Relaxed structures from a DFT study of a C vacancy near the interface of SiO2 on the polar faces of 4H-SiC

They can include metastable forms and reference structures, such as a clean host or a free molecule. Learned potentials proposed many of the starting structures, and made any amorphous part.

A periodic cell (C90H8O63Si120, charge +3, net moment 1 μB), relaxed in r2SCAN:
281
Lattice="11.0972 0 0 -0.4268 11.089 0 -0.8096 0.6209 25.9901" pbc="T T T"
C 4.052 4.632 0.493
C 4.926 1.633 0.634
C 3.173 7.624 0.609
C 10.852 0.107 0.745
C 7.961 1.036 0.713
C 1.883 2.381 0.744
C 0.952 5.28 0.689
C 6.167 6.856 0.685
C 8.282 9.024 0.685
C 2.318 10.56 0.74
C 10.007 3.038 0.765
C 7.024 3.882 0.761
C 9.197 6.041 0.768
C 0.19 8.287 0.785
C 5.304 9.812 0.766
Si 3.622 2.899 1.214
Si 2.759 5.866 1.159
Si 7.03 10.321 1.244
Si 6.586 2.168 1.328
Si 5.732 5.129 1.279
Si 7.849 7.34 1.343
Si 4.879 8.085 1.311
Si 1.903 8.825 1.322
Si 4.03 11.043 1.333
Si 1.455 0.658 1.357
Si 0.589 3.562 1.373
Si 8.731 4.296 1.373
Si -0.22 6.612 1.437
Si 9.981 9.505 1.361
Si 9.63 1.355 1.478
C 2.745 5.841 3.114
C 1.467 0.667 3.248
C 6.594 2.148 3.224
C 3.618 2.897 3.153
C 8.734 4.353 3.247
C 5.726 5.108 3.184
C 7.881 7.313 3.221
C 4.879 8.067 3.204
C 1.903 8.803 3.22
C 10.001 9.518 3.247
C 7.036 10.306 3.178
C 4.034 11.032 3.228
C 9.601 1.384 3.318
C 0.615 3.607 3.251
C -0.223 6.569 3.276
Si 6.176 0.427 3.824
Si 3.179 1.181 3.818
Si 5.308 3.386 3.828
Si 2.337 4.123 3.81
Si 7.436 5.589 3.843
Si 4.447 6.336 3.812
Si 1.499 7.072 3.843
Si 6.592 8.568 3.822
Si 3.605 9.299 3.827
Si 0.207 1.894 3.909
Si 8.299 2.629 3.878
Si 10.441 4.839 3.882
Si 9.58 7.808 3.883
Si 0.616 10.026 3.866
Si 8.727 10.75 3.886
C 5.312 3.38 5.736
C 2.342 4.121 5.728
C 7.441 5.593 5.737
C 4.451 6.343 5.721
C 1.492 7.072 5.741
C 6.59 8.562 5.726
C 6.174 0.417 5.754
C 3.177 1.175 5.759
C 0.201 1.895 5.788
C 8.294 2.628 5.764
C 10.442 4.847 5.762
C 9.584 7.805 5.764
C 3.603 9.292 5.757
C 0.619 10.028 5.766
C 8.721 10.753 5.772
Si 4.033 11.022 6.197
Si 1.468 0.662 6.392
Si 9.578 1.394 6.383
Si 6.586 2.15 6.368
Si 3.617 2.903 6.376
Si 0.637 3.628 6.38
Si 8.727 4.36 6.369
Si 5.731 5.113 6.355
Si 2.761 5.841 6.379
Si -0.219 6.574 6.37
Si 7.867 7.321 6.359
Si 4.894 8.057 6.359
Si 1.892 8.793 6.378
Si 10.005 9.528 6.394
Si 7.021 10.266 6.385
C 8.729 4.355 8.245
C 5.723 5.115 8.241
C -0.21 6.585 8.245
C 7.861 7.335 8.236
C 1.497 0.677 8.283
C 9.58 1.393 8.256
C 6.574 2.112 8.255
C 3.61 2.869 8.278
C 0.644 3.629 8.258
C 2.758 5.838 8.278
C 4.873 8.077 8.258
C 1.921 8.801 8.271
C 10.009 9.54 8.279
C 7 10.293 8.279
Si 9.163 6.114 8.839
Si 7.885 0.923 8.937
Si 1.901 2.412 8.944
Si 10.04 3.11 8.864
Si 6.997 3.872 8.852
Si 4.037 4.621 8.937
Si 1.05 5.347 8.925
Si 6.176 6.827 8.906
Si 3.186 7.555 8.936
Si 0.184 8.298 8.918
Si 8.302 9.036 8.921
Si -0.674 11.264 8.926
Si 4.909 1.761 9.005
Si 5.382 9.713 8.976
Si 2.24 10.497 8.963
C 10.051 3.099 10.72
C 6.985 3.85 10.694
C 9.161 6.124 10.682
C 7.883 0.926 10.834
C 1.906 2.416 10.836
C 4.038 4.61 10.832
C 1.05 5.346 10.828
C 6.165 6.833 10.792
C 3.193 7.566 10.828
C 0.195 8.299 10.796
C 8.296 9.049 10.804
C 5.307 9.789 10.832
C 2.337 10.529 10.805
C -0.665 11.278 10.805
C 4.881 1.65 10.876
Si 8.734 4.361 11.125
Si 1.465 0.692 11.433
Si 5.771 5.094 11.415
Si -0.26 6.562 11.423
Si 7.883 7.3 11.415
Si 1.896 8.785 11.444
Si 10.016 9.546 11.422
Si 9.592 1.434 11.481
Si 6.625 2.171 11.482
Si 3.587 2.914 11.532
Si 0.598 3.63 11.482
Si 2.759 5.842 11.481
Si 4.896 8.047 11.494
Si 7.036 10.289 11.469
Si 4.024 11 11.512
C 8.739 4.34 12.845
C 1.48 0.679 13.274
C 5.816 5.083 13.283
C -0.286 6.538 13.316
C 7.901 7.273 13.3
C 1.879 8.802 13.303
C 10.017 9.562 13.28
C 7.019 10.282 13.341
C 9.586 1.455 13.445
C 6.619 2.178 13.397
C 0.564 3.629 13.421
C 2.783 5.862 13.376
C 4.919 8.058 13.417
C 4.02 10.982 13.407
C 3.583 2.923 13.474
Si 7.636 5.441 13.827
Si 8.358 2.884 13.912
Si 10.194 4.797 13.879
Si 1.419 7.076 13.923
Si 9.595 7.82 13.878
Si 0.616 10.05 13.91
Si 6.169 0.43 13.992
Si 3.163 1.15 13.985
Si 0.228 1.879 14.018
Si 5.348 3.418 13.99
Si 4.554 6.299 13.952
Si 6.664 8.528 13.991
Si 8.731 10.781 13.957
Si 2.241 4.201 14.073
Si 3.554 9.215 14.061
C 8.717 4.412 15.172
H 1.257 7.163 15.367
O 9.535 7.956 15.501
O 0.67 10.222 15.547
O 6.044 0.434 15.596
O 2.962 1.024 15.607
O 5.513 3.63 15.611
O 4.799 6.165 15.57
O 6.988 8.571 15.614
O 8.731 10.525 15.58
O 0.441 1.669 15.665
O 1.978 4.487 15.676
O 3.321 8.937 15.662
Si 8.484 9.017 16.167
Si 1.535 0.551 16.251
H 8.695 4.451 16.258
Si 5.183 4.916 16.554
H 10.422 1.795 17.149
Si 2.387 5.133 17.126
O 2.434 6.748 17.1
Si 3.075 8.243 17.138
Si 6.221 0.746 17.168
O 7.452 1.781 17.306
O 3.868 4.563 17.417
O 6.272 5.284 17.676
O 8.754 8.971 17.728
O 1.652 0.426 17.844
O 4.885 1.455 17.762
O 4.542 8.174 17.789
O 6.082 10.398 17.869
O 10.01 1.524 17.979
O 2.084 9.114 18.071
O 1.488 4.573 18.345
Si 8.597 2.159 18.389
O 8.721 3.781 18.507
Si 5.577 9.061 18.648
O 8.951 6.488 18.698
Si 8.387 7.987 18.959
Si 1.471 10.328 18.955
O 6.775 8.06 19.057
Si 4.557 2.215 19.164
O 2.992 2.595 19.29
Si 5.885 5.041 19.279
O 5.488 3.485 19.428
Si 8.704 5.081 19.48
O 0.048 10.022 19.643
Si 1.878 3.689 19.666
H 4.832 5.936 19.748
O 8.132 1.464 19.778
O 4.842 9.55 19.986
O 7.237 5.231 20.15
O 0.528 2.983 20.218
O 2.491 10.666 20.186
O 4.965 1.159 20.311
O 9.04 8.588 20.297
O 9.808 4.874 20.637
Si 4.047 10.759 20.674
Si 10.078 9.709 20.811
O 2.429 4.645 20.89
Si 8.655 1.178 21.272
Si -0.526 3.604 21.292
O 9.243 11.001 21.315
O 9.502 2.489 21.738
O 1.056 6.714 21.746
O -0.23 9.057 22.078
O 7.347 0.931 22.225
Si 1.636 5.254 22.165
O 4.505 10.655 22.232
O 0.386 4.24 22.508
Si 0.196 7.662 22.728
Si 5.615 11.511 23.051
O 9.96 6.815 23.181
O 2.509 5.519 23.516
O 5.225 1.551 23.85
O 1.131 7.927 24.043
O 8.813 4.465 24.095
O 4.115 3.701 24.219
O 9.768 2.031 24.309
O 5.084 5.982 24.309
O 3.945 8.182 24.261
O 6.705 8.219 24.281
O 2.406 10.122 24.329
O 8.714 10.365 24.325
O 6.151 10.632 24.3
O 0.001 11.225 24.321
O 2.608 1.597 24.361
Si 9.583 5.875 24.412
Si 3.673 5.177 24.577
Si 4.071 2.202 24.726
Si 2.443 8.561 24.732
Si 5.327 7.507 24.793
Si 7.318 9.665 24.807
Si 1.502 11.32 24.874
Si 9.634 11.619 24.857
Si 8.79 3.113 25.019
O 7.44 2.131 25.317
O -0.118 5.716 25.287
O 8.578 6.772 25.358
H 0.989 3.016 25.638
H 6.244 4.488 25.656
H -0.64 8.856 25.68
H 4.464 10.443 25.662

A periodic cell (C90H8O63Si120, charge +4), relaxed in r2SCAN:
281
Lattice="11.0972 0 0 -0.4268 11.089 0 -0.8096 0.6209 25.9901" pbc="T T T"
C 4.051 4.633 0.49
C 4.925 1.634 0.63
C 3.171 7.626 0.604
C 10.851 0.108 0.741
C 7.962 1.039 0.702
C 1.881 2.384 0.74
C 0.952 5.281 0.68
C 6.166 6.857 0.681
C 8.282 9.025 0.682
C 2.316 10.563 0.735
C 10.005 3.04 0.761
C 7.022 3.883 0.757
C 9.199 6.044 0.762
C 0.189 8.289 0.781
C 5.301 9.814 0.761
Si 3.619 2.904 1.211
Si 2.755 5.87 1.154
Si 7.026 10.324 1.239
Si 6.579 2.173 1.325
Si 5.727 5.133 1.275
Si 7.844 7.343 1.34
Si 4.875 8.088 1.307
Si 1.901 8.829 1.318
Si 4.026 11.047 1.33
Si 1.452 0.661 1.353
Si 0.585 3.567 1.371
Si 8.727 4.302 1.37
Si -0.225 6.616 1.435
Si 9.977 9.509 1.359
Si 9.629 1.36 1.477
C 2.743 5.842 3.112
C 1.465 0.669 3.246
C 6.594 2.148 3.221
C 3.616 2.899 3.151
C 0.614 3.609 3.249
C 8.732 4.355 3.244
C 5.725 5.109 3.181
C 7.88 7.314 3.218
C 4.878 8.068 3.2
C 1.902 8.805 3.217
C 10.001 9.52 3.245
C 7.035 10.308 3.173
C 4.033 11.034 3.226
C 9.6 1.386 3.317
C -0.223 6.57 3.274
Si 6.174 0.429 3.821
Si 3.176 1.184 3.815
Si 5.305 3.389 3.825
Si 2.335 4.126 3.808
Si 7.433 5.591 3.842
Si 4.445 6.338 3.809
Si 1.498 7.075 3.842
Si 6.59 8.57 3.819
Si 3.603 9.3 3.824
Si 0.205 1.896 3.908
Si 8.297 2.632 3.876
Si 10.438 4.841 3.88
Si 9.578 7.811 3.881
Si 0.615 10.029 3.864
Si 8.725 10.752 3.884
C 5.311 3.381 5.734
C 2.341 4.123 5.728
C 7.439 5.595 5.737
C 4.45 6.344 5.719
C 1.492 7.074 5.74
C 6.589 8.563 5.724
C 6.173 0.418 5.752
C 3.175 1.177 5.757
C 0.199 1.897 5.788
C 8.293 2.63 5.763
C 10.44 4.849 5.762
C 9.583 7.807 5.763
C 3.602 9.293 5.755
C 0.618 10.03 5.765
C 8.719 10.755 5.772
Si 4.031 11.023 6.184
Si 1.467 0.663 6.391
Si 9.577 1.397 6.382
Si 6.584 2.15 6.367
Si 3.615 2.903 6.374
Si 0.635 3.629 6.379
Si 8.725 4.362 6.367
Si 5.729 5.114 6.352
Si 2.76 5.842 6.377
Si -0.22 6.577 6.369
Si 7.866 7.323 6.356
Si 4.893 8.058 6.357
Si 1.891 8.795 6.377
Si 10.006 9.531 6.392
Si 7.02 10.267 6.383
C 8.727 4.356 8.246
C 5.721 5.116 8.24
C -0.21 6.586 8.246
C 7.86 7.336 8.235
C 1.497 0.678 8.283
C 9.579 1.394 8.259
C 6.572 2.111 8.256
C 3.609 2.87 8.278
C 0.642 3.63 8.262
C 2.758 5.84 8.277
C 4.873 8.078 8.256
C 1.922 8.803 8.27
C 10.008 9.541 8.279
C 6.999 10.294 8.278
Si 6.993 3.871 8.849
Si 9.163 6.116 8.835
Si 7.884 0.922 8.936
Si 1.901 2.412 8.943
Si 10.036 3.113 8.864
Si 4.036 4.62 8.934
Si 1.05 5.349 8.925
Si 6.174 6.829 8.902
Si 3.186 7.556 8.934
Si 0.186 8.3 8.916
Si 8.301 9.038 8.918
Si -0.673 11.265 8.925
Si 4.906 1.756 9.003
Si 5.379 9.716 8.975
Si 2.243 10.499 8.962
C 10.051 3.098 10.729
C 6.983 3.85 10.694
C 9.161 6.125 10.681
C 7.883 0.926 10.835
C 1.906 2.416 10.837
C 4.037 4.61 10.831
C 1.051 5.347 10.829
C 6.165 6.833 10.789
C 3.193 7.567 10.828
C 0.195 8.299 10.796
C 8.296 9.05 10.803
C 5.307 9.79 10.832
C 2.337 10.529 10.807
C -0.665 11.279 10.806
C 4.88 1.65 10.877
Si 8.723 4.37 11.12
Si 1.465 0.693 11.435
Si 5.768 5.097 11.412
Si -0.259 6.564 11.423
Si 7.88 7.304 11.411
Si 1.896 8.787 11.445
Si 10.015 9.546 11.423
Si 9.59 1.431 11.487
Si 6.624 2.17 11.483
Si 3.588 2.915 11.535
Si 0.6 3.633 11.487
Si 2.76 5.844 11.483
Si 4.895 8.049 11.493
Si 7.035 10.289 11.469
Si 4.024 11 11.514
C 8.757 4.321 12.845
C 1.484 0.677 13.277
C 5.825 5.076 13.28
C -0.281 6.534 13.316
C 7.908 7.264 13.296
C 1.882 8.799 13.304
C 10.021 9.557 13.281
C 7.023 10.277 13.341
C 9.59 1.447 13.448
C 6.623 2.173 13.398
C 0.571 3.625 13.423
C 2.789 5.859 13.377
C 4.925 8.053 13.415
C 4.023 10.977 13.409
C 3.588 2.921 13.477
Si 7.634 5.442 13.831
Si 8.357 2.877 13.921
Si 10.2 4.797 13.886
Si 1.421 7.077 13.932
Si 9.597 7.818 13.885
Si 0.618 10.05 13.918
Si 6.169 0.427 14.002
Si 3.165 1.148 13.994
Si 0.231 1.877 14.03
Si 5.351 3.416 14
Si 4.556 6.299 13.958
Si 6.664 8.528 13.997
Si 8.732 10.776 13.968
Si 2.243 4.202 14.084
Si 3.555 9.214 14.07
C 8.712 4.416 15.167
H 1.257 7.161 15.375
O 9.536 7.951 15.505
O 6.045 0.429 15.601
O 2.965 1.02 15.612
O 5.525 3.633 15.614
O 4.811 6.162 15.569
O 6.993 8.562 15.613
O 0.671 10.222 15.551
O 8.733 10.518 15.585
O 0.449 1.67 15.67
O 1.971 4.489 15.68
O 3.322 8.929 15.664
Si 8.486 9.011 16.179
Si 1.538 0.549 16.263
H 8.683 4.462 16.254
Si 5.187 4.915 16.564
Si 2.385 5.131 17.136
O 2.435 6.746 17.099
Si 3.077 8.24 17.148
Si 6.228 0.738 17.178
H 10.446 1.825 17.187
O 7.461 1.772 17.299
O 3.867 4.557 17.411
O 6.273 5.287 17.683
O 8.755 8.965 17.736
O 4.892 1.446 17.769
O 4.547 8.168 17.79
O 1.655 0.426 17.852
O 6.09 10.386 17.868
O 10.013 1.52 17.992
O 2.086 9.115 18.072
O 1.488 4.567 18.35
Si 8.597 2.158 18.392
O 8.719 3.781 18.496
O 8.953 6.483 18.697
Si 5.58 9.055 18.654
Si 8.388 7.979 18.969
Si 1.47 10.325 18.964
O 6.777 8.053 19.063
Si 4.561 2.21 19.171
O 2.997 2.593 19.288
Si 5.891 5.036 19.29
O 5.496 3.479 19.424
Si 8.71 5.076 19.478
O 0.045 10.018 19.641
Si 1.882 3.683 19.672
O 8.123 1.468 19.78
H 4.835 5.928 19.76
O 4.84 9.548 19.985
O 0.534 2.972 20.224
O 7.245 5.225 20.154
O 2.489 10.661 20.194
O 4.964 1.156 20.321
O 9.042 8.58 20.305
O 9.817 4.865 20.629
Si 4.045 10.755 20.679
Si 10.077 9.708 20.812
O 2.43 4.643 20.892
Si 8.653 1.177 21.271
Si -0.523 3.597 21.293
O 9.238 10.999 21.311
O 9.501 2.485 21.739
O 1.056 6.715 21.743
O -0.227 9.063 22.08
O 7.348 0.929 22.227
Si 1.633 5.254 22.163
O 4.506 10.646 22.237
O 0.384 4.24 22.51
Si 0.196 7.665 22.722
Si 5.614 11.508 23.049
O 9.958 6.82 23.175
O 2.505 5.522 23.517
O 5.224 1.549 23.849
O 1.129 7.928 24.042
O 8.809 4.469 24.092
O 4.118 3.704 24.217
O 9.761 2.03 24.308
O 5.085 5.982 24.307
O 3.945 8.184 24.257
O 6.707 8.219 24.279
O 2.408 10.126 24.327
O 8.715 10.362 24.322
O 6.15 10.634 24.305
O -0.001 11.227 24.317
O 2.604 1.602 24.358
Si 9.579 5.879 24.403
Si 3.673 5.179 24.569
Si 4.069 2.204 24.716
Si 2.442 8.563 24.723
Si 5.327 7.509 24.785
Si 7.318 9.665 24.8
Si 9.633 11.618 24.849
Si 1.501 11.323 24.865
Si 8.788 3.117 25.012
O 7.435 2.133 25.316
O -0.122 5.721 25.284
O 8.576 6.774 25.355
H 0.986 3.021 25.634
H 6.241 4.488 25.652
H -0.642 8.858 25.676
H 4.462 10.445 25.657

A periodic cell (C90H8O63Si120, charge -3, net moment 1 μB), relaxed in r2SCAN:
281
Lattice="11.0972 0 0 -0.4268 11.089 0 -0.8096 0.6209 25.9901" pbc="T T T"
C 4.068 4.625 0.498
C 4.94 1.624 0.635
C 3.176 7.613 0.62
C 7.968 1.03 0.728
C 0.98 5.289 0.726
C 6.166 6.85 0.688
C 8.284 9.014 0.689
C 2.325 10.548 0.746
C 10.857 0.099 0.753
C 1.895 2.369 0.754
C 10.024 3.042 0.776
C 7.043 3.881 0.761
C 9.189 6.055 0.81
C 0.187 8.275 0.787
C 5.311 9.804 0.766
Si 3.635 2.884 1.247
Si 2.761 5.841 1.181
Si 6.605 2.168 1.347
Si 5.748 5.117 1.3
Si 4.887 8.076 1.337
Si 1.897 8.807 1.345
Si 7.038 10.307 1.276
Si 1.47 0.647 1.388
Si 0.617 3.565 1.392
Si 8.744 4.307 1.395
Si -0.219 6.573 1.439
Si 7.86 7.31 1.357
Si 9.991 9.486 1.381
Si 4.042 11.03 1.366
Si 9.639 1.353 1.497
C 2.758 5.828 3.118
C 6.603 2.146 3.216
C 3.633 2.883 3.154
C 5.737 5.101 3.186
C 7.881 7.308 3.228
C 4.887 8.059 3.2
C 1.906 8.791 3.214
C 7.043 10.298 3.173
C 4.045 11.023 3.225
C 1.479 0.65 3.251
C 9.613 1.377 3.321
C 0.628 3.594 3.258
C 8.744 4.344 3.256
C -0.216 6.559 3.282
C 10.006 9.508 3.25
Si 5.319 3.373 3.85
Si 2.354 4.105 3.835
Si 4.456 6.332 3.831
Si 6.593 8.564 3.845
Si 6.18 0.421 3.867
Si 3.2 1.158 3.882
Si 0.226 1.876 3.933
Si 8.305 2.618 3.898
Si 10.454 4.83 3.9
Si 7.445 5.584 3.862
Si 1.505 7.061 3.859
Si 9.587 7.794 3.896
Si 3.611 9.294 3.873
Si 0.628 10.012 3.889
Si 8.73 10.74 3.905
C 6.2 0.419 5.713
C 5.324 3.368 5.739
C 2.357 4.105 5.734
C 7.448 5.589 5.743
C 4.46 6.326 5.717
C 1.495 7.054 5.741
C 6.588 8.563 5.731
C 3.603 9.269 5.722
C 3.204 1.151 5.755
C 0.218 1.877 5.796
C 8.312 2.626 5.765
C 10.452 4.835 5.769
C 9.587 7.798 5.768
C 0.63 10.014 5.772
C 8.735 10.744 5.771
Si 1.523 0.649 6.427
Si 9.592 1.383 6.395
Si 6.593 2.116 6.388
Si 3.629 2.851 6.407
Si 0.655 3.608 6.39
Si 8.733 4.352 6.382
Si 5.729 5.099 6.369
Si 2.771 5.827 6.388
Si -0.212 6.568 6.38
Si 7.857 7.33 6.37
Si 4.871 8.068 6.387
Si 1.924 8.788 6.404
Si 10.018 9.528 6.409
Si 7.006 10.288 6.412
Si 4.088 10.972 6.55
C 5.728 5.12 8.247
C 7.85 7.343 8.238
C 1.517 0.643 8.304
C 9.594 1.389 8.262
C 6.617 2.157 8.255
C 3.64 2.852 8.294
C 0.657 3.613 8.264
C 8.738 4.367 8.254
C 2.759 5.822 8.281
C -0.225 6.57 8.251
C 4.857 8.082 8.251
C 1.872 8.754 8.277
C 9.998 9.531 8.286
C 6.984 10.307 8.275
Si 10.045 3.103 8.846
Si 6.988 3.86 8.833
Si 9.15 6.123 8.824
Si 4.978 10.088 8.784
Si 7.864 0.915 8.896
Si 4.928 1.472 8.923
Si 1.943 2.368 8.918
Si 4.041 4.576 8.91
Si 1.055 5.338 8.903
Si 6.127 6.879 8.874
Si 3.187 7.573 8.896
Si 0.192 8.3 8.895
Si 8.242 9.08 8.89
Si 2.519 10.474 8.902
Si -0.63 11.258 8.902
C 10.045 3.104 10.715
C 6.98 3.863 10.693
C 9.15 6.129 10.68
C 7.866 0.935 10.824
C 1.908 2.409 10.84
C 4.03 4.619 10.828
C 1.044 5.347 10.822
C 6.15 6.847 10.784
C 3.178 7.578 10.82
C 0.179 8.3 10.796
C 8.277 9.06 10.796
C 5.277 9.813 10.835
C -0.675 11.281 10.804
C 4.877 1.678 10.926
C 2.301 10.526 10.85
Si 8.723 4.363 11.102
Si 1.469 0.668 11.412
Si 9.572 1.427 11.436
Si 6.587 2.175 11.446
Si 0.605 3.621 11.447
Si 5.761 5.108 11.38
Si 2.76 5.858 11.442
Si -0.266 6.571 11.389
Si 7.863 7.318 11.375
Si 4.889 8.105 11.43
Si 1.885 8.817 11.417
Si 9.997 9.551 11.386
Si 6.973 10.288 11.411
Si 3.609 2.906 11.497
Si 4.008 11.012 11.483
C 8.731 4.348 12.833
C 1.463 0.691 13.292
C 5.805 5.092 13.281
C -0.295 6.543 13.305
C 7.888 7.284 13.29
C 1.866 8.797 13.315
C 10.004 9.568 13.273
C 7.01 10.293 13.334
C 9.575 1.463 13.437
C 6.619 2.187 13.406
C 0.556 3.635 13.423
C 2.772 5.865 13.367
C 4.903 8.064 13.419
C 4.004 10.994 13.441
C 3.569 2.935 13.489
Si 7.627 5.451 13.798
Si 9.585 7.825 13.844
Si 8.346 2.886 13.886
Si 10.188 4.805 13.853
Si 4.54 6.314 13.918
Si 1.411 7.078 13.901
Si 0.608 10.053 13.889
Si 8.713 10.79 13.924
Si 6.158 0.435 13.963
Si 3.153 1.16 13.977
Si 0.21 1.884 13.996
Si 5.339 3.419 13.96
Si 2.242 4.201 14.041
Si 6.643 8.543 13.955
Si 3.547 9.23 14.032
C 8.717 4.423 15.156
H 1.249 7.128 15.353
O 9.528 7.954 15.488
O 6.064 0.435 15.598
O 2.939 1.053 15.624
O 5.502 3.627 15.611
O 4.76 6.169 15.569
O 6.974 8.577 15.608
O 0.658 10.217 15.553
O 8.727 10.536 15.574
O 0.398 1.668 15.68
O 1.99 4.488 15.678
O 3.317 8.958 15.673
Si 8.475 9.021 16.118
Si 1.512 0.557 16.22
H 8.699 4.47 16.243
Si 5.173 4.92 16.516
Si 6.209 0.76 17.143
H 10.379 1.727 17.063
Si 2.398 5.14 17.099
O 2.435 6.756 17.137
Si 3.072 8.252 17.11
O 7.425 1.806 17.34
O 3.878 4.579 17.438
O 6.264 5.288 17.659
O 8.741 8.972 17.699
O 4.87 1.466 17.753
O 4.533 8.185 17.802
O 1.208 11.511 17.834
O 10.007 1.548 17.944
O 6.066 10.429 17.897
O 2.092 9.107 18.091
O 1.497 4.591 18.338
Si 8.6 2.163 18.382
O 8.717 3.784 18.539
Si 5.566 9.079 18.64
O 8.94 6.495 18.711
Si 8.38 8.006 18.93
Si 1.474 10.337 18.937
Si 4.547 2.224 19.147
O 6.769 8.081 19.059
Si 5.866 5.049 19.245
O 2.982 2.603 19.297
O 5.475 3.494 19.432
Si 8.687 5.091 19.492
Si 1.876 3.713 19.655
H 4.821 5.946 19.729
O 0.064 10.023 19.659
O 8.166 1.456 19.778
O 4.838 9.555 19.993
O 7.209 5.244 20.138
O 0.515 3.015 20.198
O 2.497 10.687 20.175
O 4.966 1.171 20.294
O 9.038 8.604 20.27
O 9.784 4.885 20.658
Si 4.051 10.775 20.677
Si 10.089 9.697 20.82
O 2.432 4.655 20.884
Si 8.667 1.173 21.281
Si -0.526 3.618 21.299
O 9.256 10.995 21.315
O 9.517 2.486 21.727
O 1.047 6.7 21.748
O -0.24 9.02 22.074
O 7.344 0.938 22.202
Si 1.654 5.255 22.184
O 4.516 10.679 22.225
O 0.408 4.226 22.497
Si 0.193 7.634 22.765
Si 5.623 11.529 23.075
O 9.965 6.788 23.2
O 2.535 5.518 23.508
O 5.225 1.582 23.826
O 1.15 7.912 24.038
O 8.852 4.444 24.084
O 4.087 3.694 24.203
O 2.631 1.564 24.348
O 9.778 2.022 24.307
O 5.08 5.983 24.293
O 3.939 8.172 24.257
O 6.674 8.245 24.261
O 2.385 10.102 24.319
O 8.71 10.374 24.317
O 6.17 10.646 24.291
O 0.006 11.229 24.319
Si 9.594 5.866 24.477
Si 3.681 5.171 24.62
Si 4.073 2.202 24.758
Si 5.325 7.503 24.823
Si 2.449 8.552 24.776
Si 7.322 9.663 24.839
Si 1.504 11.307 24.907
Si 9.641 11.617 24.892
Si 8.813 3.111 25.05
O 7.459 2.131 25.31
O -0.086 5.669 25.277
O 8.537 6.743 25.343
H 1.003 3.002 25.65
H 6.272 4.497 25.658
H -0.65 8.847 25.683
H 4.467 10.436 25.665
